Relaxed structures from a DFT study of rutile TiO2; (001) film at +3% biaxial strain

They can include metastable forms, forms that only their symmetry keeps from distorting, and reference structures, such as a clean host or a free molecule. Many lattices were held, and may come from another functional. Learned potentials proposed many of the starting structures, and made any amorphous part.

A crystal, started in the rutile structure (TiO2), loosely relaxed in PBEsol while clamped as a (001) film:
{"group": "Ima2", "cell": {"a": 11.597, "b": 6.691, "c": 6.691}, "sites": [["O", "4a", 0, 0, 0.5502], ["O", "4a", 0, 0, 0.9355], ["O", "4b", 0.25, 0.0014, 0.936], ["O", "4b", 0.25, 0.5005, 0.0507], ["O", "8c", 0.1244, 0.6918, 0.7459], ["O", "8c", 0.1249, 0.1936, 0.2463], ["Ti", "4a", 0, 0, 0.2635], ["Ti", "4b", 0.25, 0.5191, 0.7621], ["Ti", "8c", 0.125, 0.0199, 0.7538]]}

A crystal, started in the rutile structure (TiO2), relaxed in PBEsol while clamped as a (001) film:
{"group": "I-4", "cell": {"a": 6.691, "c": 11.596}, "sites": [["O", "8g", 0.0563, 0.2497, 0.0627], ["O", "8g", 0.0566, 0.25, 0.8123], ["O", "8g", 0.0577, 0.2512, 0.563], ["O", "8g", 0.0586, 0.2499, 0.3121], ["Ti", "8g", 0.2257, 0.755, 0.8128], ["Ti", "8g", 0.2311, 0.2651, 0.4377]]}

A crystal, started in the rutile structure (TiO2), relaxed in r2SCAN+rVV10 while clamped as a (001) film:
{"group": "I-4", "cell": {"a": 6.677, "c": 11.635}, "sites": [["O", "8g", 0.0561, 0.2496, 0.0628], ["O", "8g", 0.0563, 0.25, 0.8122], ["O", "8g", 0.057, 0.2511, 0.5627], ["O", "8g", 0.0578, 0.2498, 0.3123], ["Ti", "8g", 0.228, 0.7552, 0.8127], ["Ti", "8g", 0.2326, 0.2626, 0.4377]]}

A crystal, started in the rutile structure (TiO2), relaxed in LDA while clamped as a (001) film:
{"group": "I-4", "cell": {"a": 6.63, "c": 11.496}, "sites": [["O", "8g", 0.0559, 0.2501, 0.0623], ["O", "8g", 0.0561, 0.2503, 0.5631], ["O", "8g", 0.0562, 0.25, 0.8125], ["O", "8g", 0.0564, 0.25, 0.312], ["Ti", "8g", 0.2315, 0.7538, 0.8127], ["Ti", "8g", 0.2348, 0.2614, 0.4376]]}
